Relaxed surfaces of NdSiRu2 (Cmcm)

Miller indices refer to the conventional cell with roughly a = 4.3 Å, b = 16.1 Å, c = 4.2 Å. A slab's termination, or an adsorbate's site, needn't be the most stable one. Unless it was free, the lattice is the bulk crystal's, which may come from another functional.

A (010) slab (2 Nd, 4 Ru and 2 Si atoms), relaxed in RPBE with the first 4 atoms held:
8
Lattice="4.2888 0 0 0 4.3341 0 0 0 22.4849" pbc="T T F"
Nd 1.072 0 6.723
Ru 3.217 2.167 7.742
Ru 1.072 2.167 8.747
Nd 3.217 0 9.974
Si 1.072 2.167 11.287
Ru 1.072 0 12.365
Ru 3.217 2.167 12.376
Si 3.217 0 13.305

A (010) slab with N added as an adsorbate (1 N, 4 Nd, 8 Ru and 4 Si atoms), relaxed in RPBE with the first 10 atoms held:
17
Lattice="4.2888 4.3341 0 -4.2888 4.3341 0 0 0 22.4849" pbc="T T F"
Si -1.072 4.334 6.7
Si 3.217 4.334 6.7
Ru -1.072 2.167 7.634
Ru -3.217 4.334 7.644
Ru 1.072 4.334 7.644
Ru -1.072 6.501 7.634
Si 1.072 2.167 8.735
Si 1.072 6.501 8.735
Nd -1.072 4.334 10.011
Nd 3.217 4.334 10.011
Ru 1.072 2.167 11.324
Ru 1.072 6.501 11.324
Ru -1.072 1.811 12.392
Ru -1.072 6.858 12.392
N 3.217 4.334 13.172
Nd -2.994 4.334 13.398
Nd 0.85 4.334 13.398

A (010) slab with N added as an adsorbate (1 N, 4 Nd, 8 Ru and 4 Si atoms), relaxed in RPBE with the first 10 atoms held:
17
Lattice="4.2888 4.3341 0 -4.2888 4.3341 0 0 0 22.4849" pbc="T T F"
Si -1.072 4.334 6.7
Si 3.217 4.334 6.7
Ru -1.072 2.167 7.634
Ru -3.217 4.334 7.644
Ru 1.072 4.334 7.644
Ru -1.072 6.501 7.634
Si 1.072 2.167 8.735
Si 1.072 6.501 8.735
Nd -1.072 4.334 10.011
Nd 3.217 4.334 10.011
Ru 1.034 2.167 11.284
Ru 1.11 6.501 11.284
Ru -1.072 6.452 12.225
Ru -1.072 2.122 12.475
Nd -3.294 4.301 13.364
Nd 1.149 4.301 13.364
N 3.217 5.397 13.957

A (010) slab (4 Nd, 8 Ru and 4 Si atoms), relaxed in RPBE with the first 10 atoms held:
16
Lattice="4.2888 4.3341 0 -4.2888 4.3341 0 0 0 22.4849" pbc="T T F"
Si -1.072 4.334 6.7
Si 3.217 4.334 6.7
Ru -1.072 2.167 7.634
Ru -3.217 4.334 7.644
Ru 1.072 4.334 7.644
Ru -1.072 6.501 7.634
Si 1.072 2.167 8.735
Si 1.072 6.501 8.735
Nd -1.072 4.334 10.011
Nd 3.217 4.334 10.011
Ru 1.072 2.167 11.29
Ru 1.072 6.501 11.29
Ru -1.072 2.167 12.283
Ru -1.072 6.501 12.283
Nd -3.217 4.334 13.29
Nd 1.072 4.334 13.29
